Relaxed point defects in Mg6Nb21C26 (Fm-3m)

Each is one defect in a periodic cell, named by the atoms that it adds and removes. Nearby atoms may have rearranged, and its site needn't be the most stable one. Unless it was free, the lattice is the bulk crystal's, which may come from another functional.

One interstitial H atom (C26HMg6Nb21), relaxed in LDA with the lattice free:
54
Lattice="6.6355 0 -6.6355 -6.6355 -6.6355 0 0 6.6355 -6.6355" pbc="T T T"
H 0.006 0.012 -13.263
C 2.241 2.246 -13.263
C 4.407 4.412 -13.263
Nb 2.198 2.203 -11.071
C 4.43 2.224 -11.05
C 2.219 4.435 -11.05
Nb 4.45 4.456 -11.071
C 0.006 -2.223 -11.028
C -2.228 0.012 -11.028
Mg 0.006 0.012 -11.036
C 2.241 0.012 -11.028
C 0.006 2.246 -11.028
C 0.006 -4.389 -8.862
C -4.394 0.012 -8.862
C 4.407 0.012 -8.862
C 0.006 4.412 -8.862
C -2.206 -2.201 -8.839
Nb 0.006 -2.183 -8.822
C 2.219 -2.201 -8.839
Nb -2.188 0.012 -8.822
C 0.006 0.012 -8.823
Nb 2.201 0.012 -8.822
C -2.206 2.224 -8.839
Nb 0.006 2.206 -8.822
C 2.219 2.224 -8.839
Nb 4.45 2.203 -8.819
Nb 2.198 4.456 -8.819
C -2.228 -4.389 -6.627
Mg 0.006 -4.397 -6.627
C -4.394 -2.223 -6.627
Nb -2.188 -2.183 -6.627
C 0.006 -2.184 -6.627
Nb 2.201 -2.183 -6.627
Mg -4.403 0.012 -6.627
C -2.189 0.012 -6.627
Nb 0.006 0.012 -6.627
C 2.202 0.012 -6.627
Mg 4.415 0.012 -6.627
Nb -2.188 2.206 -6.627
C 0.006 2.207 -6.627
Nb 2.201 2.206 -6.627
Mg 0.006 4.421 -6.627
C -4.417 -4.412 -4.415
Nb -2.185 -4.432 -4.436
Nb -4.438 -2.18 -4.436
C -2.206 -2.201 -4.415
Nb 0.006 -2.183 -4.433
Nb -2.188 0.012 -4.433
C 0.006 0.012 -4.432
Nb 2.201 0.012 -4.433
Nb 0.006 2.206 -4.433
Nb -4.438 -4.432 -2.183
Nb -2.185 -2.18 -2.183
Mg 0.006 0.012 -2.218
